Relaxed structures from a DFT study of the reaction Ga(C2H5)3(g) → Ga(C2H5)2* + C2H5* (dissociative adsorption; the two halves go to facing atoms of two dimer rows) at whichever two nearby dimer atoms give the lowest path (bare Si and bare Si) on clean Si(001)-2×1

They can include metastable forms and reference structures, such as a clean host or a free molecule. Learned potentials proposed many of the starting structures, and made any amorphous part.

A slab (C6GaH47Si112), relaxed in r2SCAN+rVV10 with the first 64 atoms held:
166
Lattice="15.3748 0 0 0 15.3748 0 0 0 27.5" pbc="T T F"
H 1.922 0.789 6
H 5.766 0.789 6
H 9.609 0.789 6
H 13.453 0.789 6
H 1.922 3.055 6
H 5.766 3.055 6
H 9.609 3.055 6
H 13.453 3.055 6
H 1.922 4.633 6
H 5.766 4.633 6
H 9.609 4.633 6
H 13.453 4.633 6
H 1.922 6.899 6
H 5.766 6.899 6
H 9.609 6.899 6
H 13.453 6.899 6
H 1.922 8.476 6
H 5.766 8.476 6
H 9.609 8.476 6
H 13.453 8.476 6
H 1.922 10.742 6
H 5.766 10.742 6
H 9.609 10.742 6
H 13.453 10.742 6
H 1.922 12.32 6
H 5.766 12.32 6
H 9.609 12.32 6
H 13.453 12.32 6
H 1.922 14.586 6
H 5.766 14.586 6
H 9.609 14.586 6
H 13.453 14.586 6
Si 1.922 1.922 6.968
Si 5.766 1.922 6.968
Si 9.609 1.922 6.968
Si 13.453 1.922 6.968
Si 1.922 5.766 6.968
Si 5.766 5.766 6.968
Si 9.609 5.766 6.968
Si 13.453 5.766 6.968
Si 1.922 9.609 6.968
Si 5.766 9.609 6.968
Si 9.609 9.609 6.968
Si 13.453 9.609 6.968
Si 1.922 13.453 6.968
Si 5.766 13.453 6.968
Si 9.609 13.453 6.968
Si 13.453 13.453 6.968
Si 0 1.922 8.327
Si 3.844 1.922 8.327
Si 7.687 1.922 8.327
Si 11.531 1.922 8.327
Si 0 5.766 8.327
Si 3.844 5.766 8.327
Si 7.687 5.766 8.327
Si 11.531 5.766 8.327
Si 0 9.609 8.327
Si 3.844 9.609 8.327
Si 7.687 9.609 8.327
Si 11.531 9.609 8.327
Si 0 13.453 8.327
Si 3.844 13.453 8.327
Si 7.687 13.453 8.327
Si 11.531 13.453 8.327
Si 3.87 -0.001 9.689
Si 7.638 0.005 9.695
Si 11.547 0.007 9.69
Si 15.319 0.002 9.68
Si 3.896 3.84 9.674
Si 7.656 3.834 9.674
Si 11.585 3.843 9.682
Si 15.35 3.84 9.683
Si 3.866 7.69 9.684
Si 7.632 7.697 9.679
Si 11.566 7.687 9.672
Si 15.321 7.69 9.674
Si 3.909 11.532 9.68
Si 7.676 11.527 9.695
Si 11.575 11.528 9.696
Si 15.349 11.528 9.694
Si 1.897 0.002 10.942
Si 1.944 3.843 10.935
Si 9.618 3.838 10.927
Si 1.896 7.692 10.935
Si 9.601 7.715 10.915
Si 1.953 11.537 10.937
Si 9.592 0.022 10.976
Si 9.632 11.51 10.986
Si 13.431 0.006 11.136
Si 5.778 3.831 11.123
Si 13.473 3.842 11.141
Si 5.744 7.698 11.137
Si 13.443 7.689 11.127
Si 5.79 11.532 11.142
Si 13.461 11.515 11.155
Si 5.747 15.364 11.154
Si 9.587 5.779 12.179
Si 1.925 1.925 12.266
Si 9.628 1.96 12.321
Si 1.91 5.767 12.256
Si 1.931 9.615 12.26
Si 9.63 9.579 12.322
Si 1.929 13.456 12.27
Si 9.566 13.457 12.275
Si 5.756 1.922 12.55
Si 5.734 5.754 12.508
Si 13.444 5.772 12.527
Si 13.475 13.456 12.534
Si 13.463 1.921 12.559
Si 5.789 9.614 12.555
Si 13.447 9.588 12.572
Si 5.786 13.444 12.57
Si 7.77 5.828 13.71
Si 11.36 5.772 13.657
Si 0.116 1.817 13.806
Si 7.769 1.812 13.836
Si 3.732 2.035 13.809
Si 3.725 5.654 13.782
Si 0.095 5.88 13.79
Si 0.116 9.501 13.795
Si 7.824 9.609 13.806
Si 3.751 9.725 13.787
Si 3.747 13.345 13.805
Si 7.818 13.445 13.833
Si 11.442 13.44 13.772
Si 0.115 13.564 13.807
Si 11.463 2.029 13.865
Si 11.449 9.451 13.891
Si 8.648 3.838 14.521
Si 0.981 3.856 14.539
Si 2.869 7.695 14.51
Si 0.992 11.529 14.537
Si 2.858 15.372 14.54
Si 10.473 0.032 14.563
Si 10.473 11.466 14.568
Si 8.427 7.674 15.03
Si 10.904 3.962 15.135
Si 10.827 7.519 15.146
Si 0.654 7.689 15.24
Si 8.264 11.519 15.152
Si 8.263 15.333 15.229
Si 0.633 0.004 15.268
Si 3.209 3.857 15.265
Si 3.216 11.527 15.258
H 5.628 6.973 16.097
H 5.774 8.733 16.143
H 13.993 5.748 16.357
C 6.069 7.809 16.65
C 7.589 7.68 16.727
Ga 11.485 5.857 16.947
C 13.428 5.699 17.292
H 7.876 6.775 17.267
H 8.015 8.521 17.286
H 5.617 7.821 17.644
H 13.6 4.705 17.718
H 13.723 7.79 17.83
H 9.225 5.316 18.043
C 13.878 6.795 18.257
C 10.211 5.561 18.442
H 14.942 6.716 18.499
H 10.84 3.504 18.779
H 10.106 6.499 18.998
H 13.324 6.754 19.199
C 10.723 4.437 19.338
H 11.697 4.677 19.771
H 10.04 4.232 20.168

A slab (C6GaH47Si112), relaxed in r2SCAN+rVV10 with the first 64 atoms held:
166
Lattice="15.3748 0 0 0 15.3748 0 0 0 27.5" pbc="T T F"
H 1.922 0.789 6
H 5.766 0.789 6
H 9.609 0.789 6
H 13.453 0.789 6
H 1.922 3.055 6
H 5.766 3.055 6
H 9.609 3.055 6
H 13.453 3.055 6
H 1.922 4.633 6
H 5.766 4.633 6
H 9.609 4.633 6
H 13.453 4.633 6
H 1.922 6.899 6
H 5.766 6.899 6
H 9.609 6.899 6
H 13.453 6.899 6
H 1.922 8.476 6
H 5.766 8.476 6
H 9.609 8.476 6
H 13.453 8.476 6
H 1.922 10.742 6
H 5.766 10.742 6
H 9.609 10.742 6
H 13.453 10.742 6
H 1.922 12.32 6
H 5.766 12.32 6
H 9.609 12.32 6
H 13.453 12.32 6
H 1.922 14.586 6
H 5.766 14.586 6
H 9.609 14.586 6
H 13.453 14.586 6
Si 1.922 1.922 6.968
Si 5.766 1.922 6.968
Si 9.609 1.922 6.968
Si 13.453 1.922 6.968
Si 1.922 5.766 6.968
Si 5.766 5.766 6.968
Si 9.609 5.766 6.968
Si 13.453 5.766 6.968
Si 1.922 9.609 6.968
Si 5.766 9.609 6.968
Si 9.609 9.609 6.968
Si 13.453 9.609 6.968
Si 1.922 13.453 6.968
Si 5.766 13.453 6.968
Si 9.609 13.453 6.968
Si 13.453 13.453 6.968
Si 0 1.922 8.327
Si 3.844 1.922 8.327
Si 7.687 1.922 8.327
Si 11.531 1.922 8.327
Si 0 5.766 8.327
Si 3.844 5.766 8.327
Si 7.687 5.766 8.327
Si 11.531 5.766 8.327
Si 0 9.609 8.327
Si 3.844 9.609 8.327
Si 7.687 9.609 8.327
Si 11.531 9.609 8.327
Si 0 13.453 8.327
Si 3.844 13.453 8.327
Si 7.687 13.453 8.327
Si 11.531 13.453 8.327
Si 3.869 -0.001 9.688
Si 7.639 0.005 9.695
Si 11.547 0.007 9.691
Si 15.319 0.002 9.681
Si 3.896 3.84 9.674
Si 7.657 3.834 9.674
Si 11.585 3.842 9.683
Si 15.351 3.84 9.684
Si 3.866 7.69 9.684
Si 7.632 7.698 9.678
Si 11.567 7.687 9.671
Si 15.323 7.691 9.673
Si 3.907 11.532 9.679
Si 7.676 11.527 9.695
Si 11.575 11.528 9.697
Si 15.347 11.528 9.695
Si 1.898 -0.001 10.943
Si 1.945 3.841 10.936
Si 9.618 3.84 10.928
Si 1.896 7.69 10.936
Si 9.602 7.72 10.913
Si 1.951 11.535 10.936
Si 9.592 0.025 10.977
Si 9.632 11.512 10.987
Si 13.432 0.004 11.135
Si 5.779 3.832 11.122
Si 13.474 3.841 11.142
Si 5.744 7.698 11.136
Si 13.445 7.691 11.124
Si 5.789 11.531 11.14
Si 13.459 11.514 11.159
Si 5.747 15.364 11.152
Si 9.586 5.785 12.176
Si 1.928 1.923 12.267
Si 9.625 1.964 12.324
Si 1.911 5.765 12.257
Si 1.928 9.613 12.261
Si 9.631 9.582 12.326
Si 1.929 13.453 12.27
Si 9.566 13.46 12.275
Si 5.757 1.922 12.547
Si 5.735 5.755 12.507
Si 13.449 5.774 12.522
Si 13.474 13.456 12.537
Si 13.466 1.917 12.559
Si 5.786 9.613 12.553
Si 13.443 9.585 12.577
Si 5.784 13.443 12.567
Si 11.365 5.783 13.643
Si 7.771 5.831 13.708
Si 0.12 1.814 13.807
Si 7.766 1.812 13.839
Si 3.737 2.03 13.809
Si 3.727 5.653 13.781
Si 0.097 5.876 13.793
Si 0.115 9.497 13.797
Si 7.82 9.606 13.801
Si 3.749 9.723 13.787
Si 3.748 13.339 13.805
Si 7.814 13.447 13.83
Si 11.44 13.44 13.776
Si 0.117 13.561 13.808
Si 11.464 2.016 13.863
Si 11.446 9.438 13.902
Si 8.639 3.84 14.529
Si 0.987 3.853 14.54
Si 2.867 7.692 14.511
Si 0.992 11.525 14.538
Si 2.866 15.368 14.544
Si 10.459 0.027 14.569
Si 10.477 11.46 14.568
Si 8.426 7.676 15.03
Si 10.906 3.968 15.098
Si 8.265 11.518 15.139
Si 10.825 7.504 15.164
Si 0.653 7.685 15.244
Si 8.247 15.333 15.235
Si 0.64 0 15.268
Si 3.217 3.853 15.262
Si 3.218 11.524 15.26
H 5.632 6.948 16.101
H 5.747 8.71 16.103
H 13.947 5.719 16.388
C 6.055 7.805 16.634
C 7.577 7.705 16.723
Ga 11.436 5.746 16.95
H 8.405 4.714 17.304
C 13.379 5.702 17.324
H 7.873 6.819 17.287
H 7.985 8.568 17.261
H 5.598 7.834 17.626
H 13.588 7.829 17.742
H 13.59 4.742 17.806
H 9.425 3.493 18.045
C 9.007 4.491 18.195
C 13.785 6.868 18.224
C 10.099 5.528 18.416
H 14.852 6.845 18.466
H 9.671 6.511 18.63
H 8.312 4.435 19.038
H 13.234 6.857 19.169
H 10.701 5.251 19.289

A slab (C6GaH47Si112), relaxed in r2SCAN+rVV10 with the first 64 atoms held:
166
Lattice="15.3748 0 0 0 15.3748 0 0 0 27.5" pbc="T T F"
H 1.922 0.789 6
H 5.766 0.789 6
H 9.609 0.789 6
H 13.453 0.789 6
H 1.922 3.055 6
H 5.766 3.055 6
H 9.609 3.055 6
H 13.453 3.055 6
H 1.922 4.633 6
H 5.766 4.633 6
H 9.609 4.633 6
H 13.453 4.633 6
H 1.922 6.899 6
H 5.766 6.899 6
H 9.609 6.899 6
H 13.453 6.899 6
H 1.922 8.476 6
H 5.766 8.476 6
H 9.609 8.476 6
H 13.453 8.476 6
H 1.922 10.742 6
H 5.766 10.742 6
H 9.609 10.742 6
H 13.453 10.742 6
H 1.922 12.32 6
H 5.766 12.32 6
H 9.609 12.32 6
H 13.453 12.32 6
H 1.922 14.586 6
H 5.766 14.586 6
H 9.609 14.586 6
H 13.453 14.586 6
Si 1.922 1.922 6.968
Si 5.766 1.922 6.968
Si 9.609 1.922 6.968
Si 13.453 1.922 6.968
Si 1.922 5.766 6.968
Si 5.766 5.766 6.968
Si 9.609 5.766 6.968
Si 13.453 5.766 6.968
Si 1.922 9.609 6.968
Si 5.766 9.609 6.968
Si 9.609 9.609 6.968
Si 13.453 9.609 6.968
Si 1.922 13.453 6.968
Si 5.766 13.453 6.968
Si 9.609 13.453 6.968
Si 13.453 13.453 6.968
Si 0 1.922 8.327
Si 3.844 1.922 8.327
Si 7.687 1.922 8.327
Si 11.531 1.922 8.327
Si 0 5.766 8.327
Si 3.844 5.766 8.327
Si 7.687 5.766 8.327
Si 11.531 5.766 8.327
Si 0 9.609 8.327
Si 3.844 9.609 8.327
Si 7.687 9.609 8.327
Si 11.531 9.609 8.327
Si 0 13.453 8.327
Si 3.844 13.453 8.327
Si 7.687 13.453 8.327
Si 11.531 13.453 8.327
Si 3.862 -0.001 9.686
Si 7.634 0.004 9.691
Si 11.546 0.004 9.694
Si 15.312 0 9.685
Si 3.898 3.84 9.674
Si 7.658 3.834 9.673
Si 11.587 3.842 9.683
Si 15.353 3.84 9.681
Si 3.856 7.689 9.681
Si 7.622 7.694 9.671
Si 11.558 7.689 9.678
Si 15.313 7.691 9.678
Si 3.91 11.533 9.678
Si 7.692 11.529 9.697
Si 11.59 11.529 9.695
Si 15.349 11.529 9.693
Si 1.894 0 10.944
Si 1.946 3.842 10.934
Si 9.619 3.836 10.928
Si 1.891 7.692 10.938
Si 9.58 7.716 10.912
Si 1.955 11.536 10.933
Si 9.583 0.014 10.971
Si 9.653 11.512 10.989
Si 5.783 3.832 11.123
Si 13.478 3.842 11.138
Si 5.736 7.692 11.125
Si 13.436 7.697 11.138
Si 5.8 11.536 11.131
Si 5.741 15.37 11.144
Si 13.427 15.371 11.15
Si 13.472 11.516 11.166
Si 9.592 5.781 12.18
Si 1.929 1.925 12.265
Si 9.627 1.951 12.31
Si 1.915 5.765 12.257
Si 1.933 9.618 12.26
Si 9.68 9.577 12.317
Si 1.93 13.452 12.269
Si 9.62 13.459 12.29
Si 5.759 1.92 12.548
Si 5.738 5.757 12.507
Si 13.451 5.769 12.526
Si 5.774 9.614 12.53
Si 13.467 1.923 12.556
Si 13.436 9.593 12.591
Si 5.774 13.449 12.554
Si 13.46 13.45 12.562
Si 7.776 5.826 13.71
Si 11.369 5.777 13.656
Si 0.123 1.821 13.802
Si 7.774 1.798 13.827
Si 3.737 2.037 13.808
Si 11.459 2.018 13.846
Si 3.731 5.649 13.781
Si 0.104 5.876 13.789
Si 0.12 9.508 13.794
Si 7.807 9.535 13.769
Si 3.753 9.732 13.786
Si 3.746 13.345 13.806
Si 11.438 13.344 13.829
Si 0.119 13.561 13.81
Si 7.8 13.551 13.817
Si 11.428 9.556 13.906
Si 2.865 0.002 14.542
Si 8.645 3.829 14.507
Si 0.991 3.855 14.548
Si 2.883 7.694 14.499
Si 1.006 11.531 14.542
Si 8.713 11.533 14.544
Si 10.544 15.366 14.57
Si 8.489 7.654 15.037
Si 10.891 3.95 15.115
Si 10.882 7.558 15.124
Si 0.677 7.694 15.228
Si 10.918 11.49 15.221
Si 0.641 0.006 15.262
Si 3.226 3.855 15.275
Si 3.235 11.529 15.268
Si 8.311 15.364 15.272
H 5.689 6.914 16.111
H 5.786 8.676 16.127
H 13.73 3.672 16.15
H 13.964 6.206 16.279
C 6.109 7.77 16.649
C 7.632 7.682 16.725
Ga 11.522 5.867 16.901
C 14 4.195 17.074
C 13.488 5.63 17.075
H 15.095 4.156 17.17
H 7.94 6.788 17.275
H 8.041 8.535 17.277
H 5.659 7.786 17.644
H 13.591 3.605 17.898
H 13.765 6.133 18.009
H 9.301 5.32 18.062
C 10.299 5.564 18.435
H 10.913 3.502 18.764
H 10.211 6.502 18.992
C 10.83 4.44 19.321
H 11.821 4.672 19.716
H 10.175 4.25 20.177

A slab (C6GaH47Si112), relaxed in r2SCAN+rVV10 with the first 64 atoms held:
166
Lattice="15.3748 0 0 0 15.3748 0 0 0 27.5" pbc="T T F"
H 1.922 0.789 6
H 5.766 0.789 6
H 9.609 0.789 6
H 13.453 0.789 6
H 1.922 3.055 6
H 5.766 3.055 6
H 9.609 3.055 6
H 13.453 3.055 6
H 1.922 4.633 6
H 5.766 4.633 6
H 9.609 4.633 6
H 13.453 4.633 6
H 1.922 6.899 6
H 5.766 6.899 6
H 9.609 6.899 6
H 13.453 6.899 6
H 1.922 8.476 6
H 5.766 8.476 6
H 9.609 8.476 6
H 13.453 8.476 6
H 1.922 10.742 6
H 5.766 10.742 6
H 9.609 10.742 6
H 13.453 10.742 6
H 1.922 12.32 6
H 5.766 12.32 6
H 9.609 12.32 6
H 13.453 12.32 6
H 1.922 14.586 6
H 5.766 14.586 6
H 9.609 14.586 6
H 13.453 14.586 6
Si 1.922 1.922 6.968
Si 5.766 1.922 6.968
Si 9.609 1.922 6.968
Si 13.453 1.922 6.968
Si 1.922 5.766 6.968
Si 5.766 5.766 6.968
Si 9.609 5.766 6.968
Si 13.453 5.766 6.968
Si 1.922 9.609 6.968
Si 5.766 9.609 6.968
Si 9.609 9.609 6.968
Si 13.453 9.609 6.968
Si 1.922 13.453 6.968
Si 5.766 13.453 6.968
Si 9.609 13.453 6.968
Si 13.453 13.453 6.968
Si 0 1.922 8.327
Si 3.844 1.922 8.327
Si 7.687 1.922 8.327
Si 11.531 1.922 8.327
Si 0 5.766 8.327
Si 3.844 5.766 8.327
Si 7.687 5.766 8.327
Si 11.531 5.766 8.327
Si 0 9.609 8.327
Si 3.844 9.609 8.327
Si 7.687 9.609 8.327
Si 11.531 9.609 8.327
Si 0 13.453 8.327
Si 3.844 13.453 8.327
Si 7.687 13.453 8.327
Si 11.531 13.453 8.327
Si 3.863 0 9.687
Si 7.634 0.004 9.692
Si 11.545 0.004 9.694
Si 15.312 0 9.684
Si 3.898 3.84 9.676
Si 7.658 3.835 9.673
Si 11.587 3.842 9.683
Si 15.353 3.84 9.681
Si 3.857 7.689 9.681
Si 7.622 7.694 9.671
Si 11.558 7.689 9.678
Si 15.313 7.691 9.677
Si 3.91 11.533 9.678
Si 7.69 11.529 9.697
Si 11.59 11.529 9.694
Si 15.35 11.529 9.693
Si 1.893 0 10.944
Si 1.946 3.842 10.935
Si 9.619 3.836 10.928
Si 1.89 7.691 10.937
Si 9.581 7.715 10.913
Si 1.955 11.535 10.933
Si 9.584 0.015 10.972
Si 9.652 11.514 10.987
Si 5.783 3.832 11.125
Si 13.478 3.842 11.138
Si 5.737 7.69 11.127
Si 13.436 7.697 11.137
Si 5.799 11.535 11.132
Si 5.743 15.371 11.145
Si 13.427 15.371 11.148
Si 13.472 11.516 11.163
Si 9.592 5.781 12.182
Si 1.928 1.925 12.267
Si 9.627 1.952 12.311
Si 1.914 5.765 12.257
Si 1.932 9.616 12.259
Si 9.681 9.579 12.314
Si 1.932 13.451 12.268
Si 9.619 13.459 12.289
Si 5.741 5.757 12.512
Si 13.45 5.77 12.524
Si 5.771 9.613 12.531
Si 5.763 1.921 12.551
Si 13.466 1.922 12.554
Si 13.436 9.594 12.589
Si 5.775 13.449 12.554
Si 13.459 13.449 12.559
Si 7.78 5.823 13.717
Si 11.371 5.776 13.657
Si 0.118 1.82 13.806
Si 7.78 1.804 13.834
Si 3.738 2.034 13.807
Si 11.462 2.022 13.845
Si 3.73 5.653 13.781
Si 0.1 5.876 13.79
Si 0.118 9.505 13.793
Si 7.807 9.537 13.764
Si 3.749 9.726 13.788
Si 3.747 13.344 13.806
Si 11.438 13.346 13.827
Si 0.118 13.555 13.805
Si 7.801 13.553 13.818
Si 11.428 9.562 13.902
Si 2.865 -0.001 14.541
Si 8.664 3.83 14.516
Si 0.989 3.855 14.543
Si 2.871 7.693 14.508
Si 1.005 11.526 14.54
Si 8.712 11.535 14.542
Si 10.548 15.369 14.568
Si 8.49 7.658 15.036
Si 10.914 3.954 15.127
Si 10.885 7.565 15.115
Si 0.659 7.69 15.234
Si 10.917 11.493 15.221
Si 0.64 -0.001 15.256
Si 3.22 3.854 15.264
Si 3.233 11.527 15.266
Si 8.317 15.364 15.275
H 5.679 6.961 16.099
H 5.799 8.721 16.118
H 14.005 5.755 16.347
C 6.108 7.81 16.64
C 7.63 7.702 16.722
Ga 11.495 5.909 16.92
C 13.432 5.71 17.277
H 7.923 6.807 17.276
H 8.049 8.553 17.272
H 5.655 7.831 17.633
H 13.583 4.711 17.7
H 13.759 7.794 17.828
H 9.239 5.304 17.992
C 13.893 6.795 18.251
C 10.214 5.573 18.402
H 14.953 6.694 18.503
H 10.888 3.53 18.736
H 10.081 6.504 18.962
H 13.33 6.759 19.188
C 10.743 4.457 19.299
H 11.707 4.717 19.743
H 10.057 4.232 20.121

A slab (C6GaH47Si112), relaxed in r2SCAN+rVV10 with the first 64 atoms held:
166
Lattice="15.3748 0 0 0 15.3748 0 0 0 27.5" pbc="T T F"
H 1.922 0.789 6
H 5.766 0.789 6
H 9.609 0.789 6
H 13.453 0.789 6
H 1.922 3.055 6
H 5.766 3.055 6
H 9.609 3.055 6
H 13.453 3.055 6
H 1.922 4.633 6
H 5.766 4.633 6
H 9.609 4.633 6
H 13.453 4.633 6
H 1.922 6.899 6
H 5.766 6.899 6
H 9.609 6.899 6
H 13.453 6.899 6
H 1.922 8.476 6
H 5.766 8.476 6
H 9.609 8.476 6
H 13.453 8.476 6
H 1.922 10.742 6
H 5.766 10.742 6
H 9.609 10.742 6
H 13.453 10.742 6
H 1.922 12.32 6
H 5.766 12.32 6
H 9.609 12.32 6
H 13.453 12.32 6
H 1.922 14.586 6
H 5.766 14.586 6
H 9.609 14.586 6
H 13.453 14.586 6
Si 1.922 1.922 6.968
Si 5.766 1.922 6.968
Si 9.609 1.922 6.968
Si 13.453 1.922 6.968
Si 1.922 5.766 6.968
Si 5.766 5.766 6.968
Si 9.609 5.766 6.968
Si 13.453 5.766 6.968
Si 1.922 9.609 6.968
Si 5.766 9.609 6.968
Si 9.609 9.609 6.968
Si 13.453 9.609 6.968
Si 1.922 13.453 6.968
Si 5.766 13.453 6.968
Si 9.609 13.453 6.968
Si 13.453 13.453 6.968
Si 0 1.922 8.327
Si 3.844 1.922 8.327
Si 7.687 1.922 8.327
Si 11.531 1.922 8.327
Si 0 5.766 8.327
Si 3.844 5.766 8.327
Si 7.687 5.766 8.327
Si 11.531 5.766 8.327
Si 0 9.609 8.327
Si 3.844 9.609 8.327
Si 7.687 9.609 8.327
Si 11.531 9.609 8.327
Si 0 13.453 8.327
Si 3.844 13.453 8.327
Si 7.687 13.453 8.327
Si 11.531 13.453 8.327
Si 3.863 0 9.688
Si 7.635 0.005 9.692
Si 11.545 0.004 9.694
Si 15.313 0 9.684
Si 3.898 3.84 9.676
Si 7.657 3.834 9.673
Si 11.586 3.842 9.683
Si 15.353 3.84 9.68
Si 3.857 7.689 9.681
Si 7.621 7.694 9.67
Si 11.558 7.689 9.677
Si 15.314 7.692 9.675
Si 3.91 11.533 9.678
Si 7.692 11.528 9.698
Si 11.59 11.529 9.695
Si 15.349 11.529 9.694
Si 1.893 0 10.945
Si 1.946 3.843 10.935
Si 9.617 3.838 10.928
Si 1.89 7.691 10.937
Si 9.579 7.719 10.91
Si 1.955 11.535 10.934
Si 9.584 0.017 10.974
Si 9.654 11.513 10.99
Si 5.783 3.832 11.125
Si 13.478 3.841 11.136
Si 5.737 7.69 11.127
Si 13.438 7.7 11.133
Si 5.799 11.535 11.132
Si 5.743 15.371 11.146
Si 13.428 15.369 11.146
Si 13.471 11.514 11.166
Si 9.588 5.785 12.177
Si 1.927 1.926 12.266
Si 9.626 1.956 12.314
Si 1.912 5.765 12.258
Si 1.93 9.616 12.26
Si 9.683 9.578 12.318
Si 1.931 13.451 12.27
Si 9.619 13.46 12.29
Si 5.739 5.757 12.512
Si 13.454 5.773 12.515
Si 5.77 9.613 12.531
Si 5.763 1.921 12.552
Si 13.469 1.919 12.551
Si 13.434 9.591 12.592
Si 5.776 13.448 12.555
Si 13.46 13.448 12.56
Si 11.375 5.788 13.638
Si 7.78 5.824 13.714
Si 0.118 1.818 13.807
Si 7.778 1.8 13.837
Si 3.738 2.036 13.806
Si 11.466 2.011 13.841
Si 3.729 5.653 13.782
Si 0.098 5.877 13.791
Si 0.115 9.503 13.796
Si 7.807 9.535 13.763
Si 3.748 9.725 13.787
Si 3.749 13.343 13.807
Si 11.439 13.342 13.828
Si 7.802 13.549 13.818
Si 0.117 13.553 13.808
Si 11.428 9.545 13.911
Si 2.867 0 14.538
Si 8.653 3.83 14.521
Si 0.987 3.855 14.541
Si 2.869 7.692 14.51
Si 1.004 11.524 14.541
Si 8.713 11.531 14.542
Si 10.543 15.363 14.567
Si 8.49 7.657 15.035
Si 10.915 3.961 15.085
Si 10.884 7.544 15.132
Si 0.655 7.689 15.239
Si 10.919 11.486 15.216
Si 0.645 -0.001 15.255
Si 3.218 3.855 15.265
Si 3.233 11.526 15.266
Si 8.315 15.36 15.277
H 5.679 6.943 16.095
H 5.777 8.704 16.073
H 13.971 5.718 16.384
C 6.093 7.81 16.618
C 7.615 7.721 16.714
Ga 11.448 5.786 16.914
H 8.02 8.588 17.248
H 8.418 4.729 17.281
C 13.388 5.7 17.309
H 7.911 6.841 17.289
H 5.632 7.849 17.608
H 13.573 4.731 17.786
H 13.629 7.819 17.75
H 9.442 3.512 18.023
C 9.024 4.511 18.171
C 13.794 6.85 18.229
C 10.118 5.547 18.385
H 14.853 6.803 18.499
H 9.693 6.528 18.613
H 8.332 4.457 19.017
H 10.731 5.264 19.249
H 13.219 6.843 19.159
